Relaxed crystal structures

YMn2Pd9 (P4/mmm), relaxed in r2SCAN:
{"group": "P4/mmm", "cell": {"a": 3.987, "c": 11.809}, "sites": [["Y", "1a", 0, 0, 0], ["Mn", "2g", 0, 0, 0.3406], ["Pd", "1c", 0.5, 0.5, 0], ["Pd", "2e", 0, 0.5, 0.5], ["Pd", "2h", 0.5, 0.5, 0.3388], ["Pd", "4i", 0, 0.5, 0.1791]]}

Mn2Pd4InSb (R-3m), relaxed in r2SCAN:
{"group": "R-3m", "cell": {"a": 4.525, "c": 22.189}, "sites": [["Mn", "6c", 0, 0, 0.2524], ["Pd", "6c", 0, 0, 0.1257], ["Pd", "6c", 0, 0, 0.3759], ["In", "3a", 0, 0, 0], ["Sb", "3b", 0, 0, 0.5]]}
